Relaxed structures: amorphous Zr53Y25Ti22

A learned potential made each cell by melting and quenching, and DFT then relaxed it at 0 K.

A cell of the glass, with its volume free (Ti21Y24Zr51), relaxed in r2SCAN:
96
Lattice="13.2651 0 0 0 13.2651 0 0 0 13.2651" pbc="T T T"
Zr 7.963 11.307 0.297
Zr 2.105 2.565 0.457
Y 6.202 3.361 0.514
Zr 13.11 9.071 0.481
Y 9.559 1.076 0.808
Y 7.464 6.477 0.828
Zr 6.155 0.056 1.108
Y 9.934 8.916 1.195
Ti 13.049 1.131 1.258
Ti 0.171 11.846 1.421
Zr 2.891 12.882 1.376
Y 5.297 10.037 1.488
Ti 12.378 6.532 1.81
Zr 9.962 4.14 1.902
Zr 3.177 4.785 1.963
Zr 1.808 7.536 2.059
Zr 13.213 3.911 2.29
Zr 2.081 10.312 2.583
Zr 4.47 1.86 2.818
Zr 10.921 11.536 2.981
Ti 1.801 1.948 3.224
Zr 7.823 12.009 3.321
Zr 7.413 8.775 3.41
Y 7.75 2.258 3.515
Y 6.157 5.487 3.519
Zr 12.692 9.082 3.457
Y 11.262 1.437 3.676
Y 9.89 6.756 3.804
Y 4.384 11.861 4.118
Y 4.246 8.198 4.195
Y 0.66 12.657 4.54
Y 0.742 6.014 4.66
Zr 3.435 4.04 4.82
Zr 9.527 9.801 5.076
Zr 11.003 4.095 5.162
Ti 9.525 12.697 5.3
Zr 0.438 2.798 5.732
Y 1.539 9.386 5.742
Zr 8.181 4.662 5.853
Y 6.326 0.292 6.049
Zr 2.973 1.367 6
Ti 7.87 7.735 6.101
Zr 11.849 8.183 6.108
Zr 6.714 10.343 6.066
Ti 8.947 1.913 6.34
Zr 11.893 11.211 6.523
Y 5.174 6.353 6.748
Zr 5.556 3.263 6.872
Zr 11.435 1.134 7.005
Zr 3.197 11.897 7.057
Zr 12.769 5.232 7.429
Zr 9.993 6.608 7.549
Zr 2.583 3.975 7.798
Zr 2.08 7.12 7.846
Zr 4.191 9.305 7.771
Ti 9.705 9.55 8.023
Zr 8.817 12.429 8.006
Ti 10.226 3.637 8.066
Zr 0.836 0.105 8.193
Ti 1.285 10.26 8.628
Zr 4.5 0.943 8.745
Zr 7.571 2.033 8.714
Zr 7.594 5.074 8.689
Ti 13.103 2.86 8.847
Zr 12.607 8.192 9.005
Zr 7.049 8.377 8.98
Zr 6.07 11.385 9.096
Zr 11.491 11.263 9.376
Zr 4.111 6.246 9.773
Zr 5.225 3.453 10.039
Zr 11.321 5.263 10.071
Zr 3.191 11.744 10.097
Y 10.821 1.138 10.169
Zr 1.192 5.398 10.234
Zr 2.156 2.554 10.494
Ti 8.907 6.737 10.518
Ti 8.622 10.895 10.451
Ti 4.517 9.169 10.615
Ti 1.877 8.294 10.675
Zr 10.474 8.912 11.068
Ti 13.222 10.192 11.108
Y 7.382 0.316 11.188
Ti 6.439 6.087 11.218
Y 8.707 3.698 11.52
Y 0.683 13.232 11.694
Ti 12.753 7.183 11.792
Y 4.238 0.932 12.016
Zr 7.257 8.845 12.02
Ti 5.43 11.304 12.046
Ti 3.776 4.485 12.188
Y 12.403 3.411 12.448
Zr 2.495 10.334 12.727
Y 11.032 11.792 12.716
Zr 10.468 5.999 12.971
Y 4.099 7.362 13.084
Ti 1.321 5.624 13.191

A cell of the glass, with its volume free (Ti23Y26Zr55), relaxed in r2SCAN:
104
Lattice="13.5968 0 0 0 13.5968 0 0 0 13.5968" pbc="T T T"
Y 10.685 4.119 0.07
Ti 4.724 6.197 0.129
Zr 1.855 7.45 0.052
Ti 7.438 5.766 0.168
Ti 5.713 3.709 0.883
Ti 8.591 11.595 0.91
Zr 12.243 7.254 1.119
Y 8.921 1.06 1.238
Ti 0.595 4.715 1.287
Y 5.708 0.687 1.449
Y 2.574 2.113 1.463
Y 7.022 8.777 1.467
Zr 0.022 9.911 1.541
Zr 10.282 9.399 1.554
Y 3.619 10.868 1.656
Ti 3.283 5.12 1.751
Zr 11.232 12.347 1.858
Y 12.33 1.776 2.083
Zr 8.336 3.88 2.287
Zr 3.868 7.854 2.698
Y 1.201 12.851 2.674
Zr 9.438 6.647 2.791
Zr 6.087 5.73 3.033
Zr 6.821 11.67 3.013
Zr 11.907 5.103 3.1
Zr 0.846 6.923 3.231
Zr 4.6 3.047 3.949
Zr 0.71 3.576 3.938
Zr 11.852 8.359 3.939
Zr 4.327 13.274 4.132
Zr 9.285 13.429 4.077
Zr 1.52 9.74 4.205
Zr 9.406 10.545 4.155
Zr 12.583 11.203 4.348
Zr 7.05 1.82 4.363
Zr 2.99 5.396 4.525
Y 10.277 2.84 4.785
Zr 7.708 8.094 4.771
Zr 2.101 1.411 5.106
Y 4.909 10.033 5.13
Y 12.5 0.46 5.192
Zr 8.014 5.091 5.292
Ti 2.82 7.927 5.619
Zr 6.805 12.529 5.752
Zr 2.158 12.109 5.994
Zr 5.416 6.63 6.056
Y 10.887 6.002 6.153
Y 0.478 6.329 6.425
Ti 10.092 8.832 6.387
Zr 4.783 1.259 6.842
Zr 10.349 11.932 6.839
Zr 2.741 3.773 6.906
Zr 5.976 3.774 6.862
Ti 7.993 10.11 6.88
Y 13.038 3.18 7.035
Y 13.004 9.435 7.062
Y 8.328 1.071 7.16
Zr 8.285 6.995 7.93
Zr 4.558 12.088 7.922
Zr 13.176 12.589 7.851
Zr 1.809 1.079 8.044
Ti 11.162 1.167 8.034
Zr 9.214 3.855 8.059
Ti 3.31 6.425 8.063
Y 2.468 9.571 8.211
Y 5.728 8.827 8.491
Ti 6.026 5.77 9.025
Y 7.467 12.354 9.336
Y 11.623 6.708 9.411
Zr 4.018 3.664 9.473
Y 9.871 9.568 9.497
Y 0.965 4.67 9.631
Zr 6.637 2.384 9.739
Zr 1.86 12.334 9.763
Zr 10.746 12.65 9.961
Ti 4.176 0.541 10.097
Zr 13.07 0.984 10.193
Ti 13.203 10.528 10.246
Ti 9.386 1.623 10.297
Zr 11.452 3.567 10.347
Zr 1.047 7.828 10.467
Zr 8.646 5.046 10.573
Y 4.702 11.009 10.742
Zr 3.908 6.944 10.789
Ti 2.031 1.922 10.915
Ti 6.957 7.378 11.073
Ti 5.912 4.81 11.599
Ti 6.195 0.509 12.011
Ti 4.421 2.467 12.128
Zr 7.911 10.114 12.117
Ti 8.667 13.023 12.103
Zr 13.034 5.646 12.244
Zr 1.908 10.191 12.302
Ti 12.998 8.598 12.366
Zr 2.505 4.582 12.527
Y 9.908 7.412 12.483
Zr 11.096 0.829 12.613
Zr 7.92 2.938 12.604
Y 11.065 10.91 12.58
Zr 3.413 13.247 12.798
Zr 0.143 2.541 12.925
Zr 4.846 8.857 12.903
Y 0.219 12.836 12.878
Ti 6.069 11.609 13.435

A cell of the glass, with its volume free (Ti21Y24Zr51), relaxed in r2SCAN:
96
Lattice="13.253 0 0 0 13.253 0 0 0 13.253" pbc="T T T"
Zr 9.66 1.471 0.128
Zr 1.455 3.849 0.341
Zr 8.646 9.82 0.283
Zr 11.114 11.809 0.294
Y 9.635 6.866 0.394
Ti 5.889 10.938 0.471
Zr 4.254 5.699 0.599
Zr 6.435 7.897 0.749
Zr 4.464 2.687 0.876
Zr 2.687 0.111 1.144
Zr 10.499 3.886 1.081
Y 12.832 1.346 1.412
Y 7.319 4.989 1.738
Ti 12.735 5.87 1.663
Ti 3.336 10.722 1.898
Ti 1.498 7.889 2.143
Zr 8.001 12.092 2.295
Y 0.492 11.329 2.547
Ti 5.147 12.858 2.526
Y 7.217 1.984 2.639
Ti 2.167 5.235 2.807
Zr 4.339 7.547 2.887
Zr 2.465 2.242 3.081
Y 11.839 8.648 3.156
Zr 5.808 10.125 3.22
Y 8.646 8.599 3.266
Zr 10.25 5.367 3.531
Y 10.43 1.817 3.779
Zr 13.064 3.748 3.814
Zr 4.694 4.371 3.767
Y 10.733 11.845 3.826
Ti 2.819 12.551 4.065
Ti 0.235 6.512 4.343
Zr 2.557 9.459 4.489
Ti 0.346 1.029 4.731
Y 7.044 6.46 4.915
Zr 4.801 1.519 4.981
Ti 8.147 0.146 5.055
Zr 3.06 6.398 5.428
Zr 7.943 10.588 5.525
Y 8.106 3.394 5.567
Zr 5.323 11.982 5.605
Ti 10.821 7.106 5.71
Zr 2.204 3.517 5.783
Zr 5.238 8.866 5.82
Zr 0.223 11.963 5.936
Zr 0.029 8.864 6.057
Zr 11.358 3.994 6.295
Ti 2.639 0.356 6.59
Zr 10.762 10.159 6.587
Zr 10.777 0.135 6.734
Zr 5.168 3.865 6.814
Ti 2.844 10.826 7.15
Zr 0.346 5.817 7.209
Zr 2.685 8.144 7.532
Zr 8.423 8.386 7.464
Y 6.646 0.982 7.676
Zr 9.098 5.474 7.803
Y 0.147 2.014 8.001
Ti 5.732 10.072 8.105
Y 5.82 6.768 8.315
Zr 9.706 2.544 8.358
Zr 11.25 7.597 8.419
Y 8.568 11.662 8.448
Zr 2.958 5.174 8.463
Zr 3.486 2.143 8.65
Ti 4.52 12.408 8.604
Y 13.021 10.811 8.786
Ti 11.766 4.557 9.212
Zr 2.091 12.741 9.345
Zr 6.745 3.893 9.562
Y 0.833 7.791 9.95
Zr 3.381 9.953 10.007
Y 11.336 0.197 10.391
Y 8.7 7.096 10.463
Zr 8.252 1.238 10.603
Ti 5.271 1.391 10.604
Ti 1.101 4.594 10.614
Zr 6.466 12.039 10.716
Y 10.367 9.913 10.766
Zr 4.105 6.968 10.936
Y 6.402 9.174 11.115
Zr 3.985 3.993 11.286
Zr 9.373 4.097 11.279
Y 1.617 1.529 11.543
Zr 11.883 6.057 11.532
Zr 12.111 3.125 11.879
Ti 6.534 5.628 11.988
Zr 3.879 12.218 11.966
Y 0.974 11.333 12.223
Ti 6.971 3.042 12.417
Ti 8.688 12.266 12.519
Zr 1.562 6.635 12.7
Y 12.483 8.724 13.144
Zr 3.433 8.911 13.117
Zr 6.263 0.492 13.172

A cell of the glass, with its volume free (Ti23Y26Zr55), relaxed in r2SCAN:
104
Lattice="13.5886 0 0 0 13.5886 0 0 0 13.5886" pbc="T T T"
Zr 8.281 0.759 0.147
Zr 1.211 6.036 0.19
Y 5.298 13.142 0.253
Y 12.103 4.127 0.454
Zr 13.563 1.198 0.622
Zr 0.203 8.774 0.696
Zr 11.248 7.274 0.953
Ti 3.217 8.228 0.975
Zr 3.821 5.171 1.427
Ti 9.008 3.233 1.534
Y 8.497 8.685 1.535
Ti 1.246 3.574 1.615
Ti 5.546 9.83 1.617
Zr 11.299 10.449 1.702
Zr 2.475 10.931 1.7
Zr 8.111 11.918 1.709
Zr 7.233 5.722 1.802
Y 10.737 0.567 2.197
Zr 2.579 0.813 2.517
Y 5.485 2.623 2.538
Y 13.435 12.383 2.829
Ti 9.826 5.702 2.88
Ti 5.214 7.285 2.99
Y 13.228 5.939 3.317
Zr 7.786 0.889 3.377
Zr 5.041 12.487 3.378
Ti 0.162 1.889 3.598
Zr 11.264 3.348 3.579
Zr 2.496 7.007 3.622
Ti 0.444 9.177 3.702
Zr 11.068 8.401 3.757
Zr 3.896 9.762 3.983
Zr 2.544 3.699 4.109
Ti 8.316 3.873 4.115
Y 7.063 9.99 4.292
Y 9.802 11.98 4.423
Zr 7.728 6.724 4.785
Zr 1.811 12.274 4.943
Zr 4.259 1.117 5.215
Y 5.127 4.995 5.322
Zr 12.344 10.679 5.337
Zr 9.674 1.6 5.708
Zr 10.617 5.612 5.717
Ti 6.771 2.304 5.793
Ti 1.63 1.442 5.894
Zr 13.52 3.83 5.851
Ti 12.751 7.837 5.937
Zr 12.683 0.346 6.012
Zr 6.85 12.893 6.025
Zr 4.496 7.952 6.098
Zr 1.738 6.299 6.535
Y 9.599 8.76 6.508
Zr 4.322 11.687 6.464
Y 1.442 9.621 6.661
Zr 8.402 4.115 7.109
Zr 2.827 3.507 7.281
Zr 6.526 9.76 7.398
Ti 11.151 3.509 7.634
Y 9.434 11.927 7.734
Zr 6.878 6.858 7.846
Ti 12.697 5.794 8.007
Ti 12.526 11.721 8.114
Zr 4.723 0.658 8.196
Zr 7.876 1.207 8.219
Y 1.675 12.884 8.157
Zr 0.123 2.226 8.383
Zr 10.966 0.913 8.765
Y 5.715 3.716 8.85
Zr 4.058 6.609 8.938
Zr 11.709 8.999 8.859
Y 9.813 6.328 9.192
Zr 0.92 7.763 9.203
Y 3.413 9.898 9.234
Zr 6.318 11.841 9.247
Zr 8.589 9.447 9.608
Zr 1.308 4.889 9.703
Y 2.721 1.968 10.305
Ti 5.961 8.593 10.292
Ti 10.992 11.589 10.282
Y 8.838 3.241 10.432
Zr 12.082 3.5 10.49
Zr 0.099 10.48 10.543
Ti 6.747 5.989 10.719
Zr 3.704 12.514 10.737
Zr 8.856 0.018 10.776
Zr 5.872 1.008 10.936
Y 13.293 0.139 11.058
Y 12.608 6.639 11.455
Zr 2.874 7.711 11.581
Y 3.833 4.736 11.753
Ti 8.139 7.968 11.962
Y 10.891 9.448 12.277
Y 7.656 11.049 12.259
Ti 0.909 3.349 12.368
Ti 1.937 10.264 12.498
Zr 10.765 1.718 12.613
Zr 4.589 10.081 12.59
Y 9.31 5.44 12.835
Y 6.538 3.452 12.977
Ti 10.506 12.466 13.149
Zr 5.622 7.257 13.193
Zr 2.182 13.102 13.153
Ti 13.224 11.656 13.407
Zr 3.401 2.212 13.502

A cell of the glass, with its volume free (Ti21Y24Zr51), relaxed in r2SCAN:
96
Lattice="13.267 0 0 0 13.267 0 0 0 13.267" pbc="T T T"
Y 13.013 5.714 0
Y 4.248 8.994 0.06
Ti 3.729 12.246 0.113
Ti 13.065 2.673 0.214
Zr 5.339 1.41 0.274
Zr 5.149 4.437 0.805
Zr 7.905 2.964 1.216
Zr 1.652 0.469 1.367
Zr 10.7 7.535 1.403
Ti 8.226 13 1.411
Y 1.027 8.254 1.458
Zr 10.741 4.372 1.678
Zr 6.73 9.797 1.807
Zr 9.786 10.314 2.015
Zr 2.139 4.98 2.065
Zr 7.699 6.378 2.11
Y 10.591 1.218 2.633
Y 12.831 11.6 2.557
Zr 5.499 12.644 2.612
Y 4.683 7.043 2.841
Y 2.827 10.811 2.843
Y 3.818 2.011 3.254
Ti 12.713 5.968 3.311
Y 0.319 2.687 3.376
Ti 6.126 4.03 3.511
Ti 8.739 4.072 3.705
Ti 11.901 8.676 3.733
Ti 7.724 11.625 3.769
Zr 7.612 1.341 3.929
Zr 8.234 8.849 4.259
Zr 10.08 6.519 4.429
Zr 10.386 11.709 4.606
Y 1.828 7.779 4.653
Zr 3.417 4.859 4.862
Y 5.32 9.959 4.949
Zr 6.994 6.114 5.287
Zr 12.6 0.027 5.393
Y 11.187 3.692 5.485
Y 2.588 12.711 5.533
Zr 13.141 10.314 5.565
Zr 5.834 0.062 5.889
Ti 0.635 5.031 5.855
Ti 12.41 7.255 6.102
Zr 1.91 2.45 6.213
Zr 9.624 0.76 6.416
Zr 5.024 2.98 6.371
Zr 8.066 3.36 6.428
Zr 10.257 8.838 6.547
Zr 4.396 7.187 6.571
Zr 8.166 11.218 6.732
Y 2.591 9.87 7.348
Ti 11.092 11.514 7.388
Zr 9.369 5.973 7.455
Zr 12.429 1.855 7.608
Zr 7.084 8.401 7.613
Zr 2.916 4.646 7.944
Zr 1.382 7.019 7.88
Zr 5.357 11.149 7.964
Zr 3.991 0.614 8.279
Ti 12.73 9.417 8.304
Y 6.39 5.203 8.395
Zr 6.999 1.469 8.531
Ti 12.958 4.452 8.486
Y 0.699 12.474 8.75
Zr 10.077 3.345 8.971
Zr 11.747 7.033 9.036
Zr 1.775 2.28 9.245
Zr 9.589 9.548 9.316
Zr 7.566 12.083 9.611
Y 10.474 0.158 9.652
Y 4.266 7.552 9.653
Zr 8.556 6.918 10.324
Ti 12.506 2.639 10.559
Y 3.473 10.934 10.553
Y 4.539 3.357 10.655
Zr 1.333 4.777 10.733
Ti 12.113 10.6 10.699
Ti 5.139 0.267 10.845
Zr 6.641 9.492 10.753
Ti 11.154 5.119 11.017
Y 0.887 8.221 11.035
Y 7.698 3.777 11.236
Zr 1.995 0.552 11.635
Ti 10.916 8.04 11.652
Zr 7.957 0.804 11.779
Y 9.426 11.044 12.17
Zr 6.315 6.585 12.327
Zr 10.343 2.64 12.473
Zr 3.211 6.011 12.495
Zr 1.18 11.189 12.8
Zr 6.416 11.832 12.842
Y 11.952 13.146 12.813
Ti 9.148 5.792 12.909
Ti 8.35 8.32 13.001
Zr 2.597 2.994 13.107
Ti 12.119 9.888 13.251

A cell of the glass, with its volume free (Ti23Y26Zr55), relaxed in r2SCAN:
104
Lattice="13.593 0 0 0 13.593 0 0 0 13.593" pbc="T T T"
Zr 9.355 10.134 0.041
Ti 13.37 8.243 0.083
Ti 9.376 12.93 0.09
Ti 12.389 3.01 0.547
Zr 5.236 9.164 0.593
Y 4.898 5.58 0.716
Ti 12.554 10.563 0.845
Ti 12.377 5.861 1.002
Zr 4.106 12.685 0.977
Zr 2.069 10.203 1.085
Zr 7.621 3.935 1.386
Y 5.106 2.006 1.533
Y 1.672 1.995 1.583
Zr 8.634 6.884 1.632
Ti 9.451 1.474 1.716
Zr 11.086 8.381 2.036
Zr 10.379 4.315 2.346
Zr 7.932 9.847 2.401
Zr 3.305 7.842 2.473
Y 7.27 13.048 2.506
Zr 10.609 11.633 2.601
Y 0.732 12.631 2.567
Zr 11.949 1.173 2.838
Zr 0.48 7.568 2.812
Ti 13.149 3.866 3.054
Zr 2.212 4.979 3.103
Zr 6.216 7.433 3.278
Y 4.912 10.722 3.329
Ti 8.252 2.441 3.752
Ti 12.657 9.842 3.855
Y 3.568 0.278 4.145
Y 5.344 3.724 4.138
Zr 11.875 6.187 4.214
Zr 8.152 5.047 4.359
Zr 9.236 8.035 4.555
Y 1.989 10.309 4.67
Zr 0.339 1.609 4.97
Ti 12.786 12.211 5.006
Y 9.686 0.175 5.1
Zr 11.159 3.168 5.232
Zr 4.04 6.263 5.181
Zr 7.362 10.606 5.313
Zr 10.346 10.761 5.586
Y 6.522 0.736 5.7
Zr 2.731 3.312 5.677
Ti 0.23 4.551 5.804
Ti 5.009 8.843 5.758
Y 1.303 7.558 6.193
Ti 11.852 8.34 6.233
Zr 6.855 6.75 6.375
Zr 10.135 5.858 6.608
Zr 4.862 11.689 6.684
Y 1.629 12.89 6.764
Zr 12.146 0.325 7.097
Y 8.386 3.235 7.125
Zr 4.006 1.178 7.348
Ti 13.368 10.564 7.278
Zr 5.287 4.201 7.469
Zr 9.13 8.852 7.506
Zr 7.941 11.999 7.777
Ti 2.313 5.089 7.93
Ti 4.236 7.123 7.889
Zr 0.837 2.294 8.164
Zr 12.939 5.9 8.171
Ti 9.693 0.69 8.381
Zr 11.521 3.148 8.371
Zr 6.109 9.39 8.376
Zr 10.902 11.476 8.666
Y 2.8 10.114 8.763
Y 6.435 1.287 9.329
Zr 12.206 8.803 9.278
Y 7.025 6.26 9.383
Zr 1.534 7.392 9.547
Zr 3.513 2.916 9.597
Y 10.204 6.211 9.724
Zr 13.435 12.817 9.675
Zr 5.402 11.891 9.771
Zr 2.754 13.357 9.869
Ti 1.162 4.496 10.235
Zr 9.336 2.8 10.271
Ti 11.43 0.895 10.527
Y 8.493 9.997 10.473
Zr 3.976 5.724 10.664
Zr 8.734 13.269 10.911
Zr 4.922 8.95 11.038
Zr 0.794 1.832 11.402
Zr 12.157 3.79 11.358
Zr 12.967 6.595 11.413
Y 0.535 10.29 11.504
Y 6.516 3.843 11.633
Ti 11.149 11.43 11.63
Ti 4.685 0.287 11.979
Ti 3.719 11.299 12.091
Zr 10.793 8.411 12.16
Zr 3.536 2.972 12.483
Y 7.344 7.509 12.454
Ti 10.08 1.998 12.839
Y 9.754 5.14 12.822
Y 2.601 7.757 12.751
Zr 1.837 13.133 12.802
Zr 6.577 11.66 12.961
Zr 7.339 1.15 13.14
Y 12.387 13.517 13.401
Y 1.327 4.959 13.473
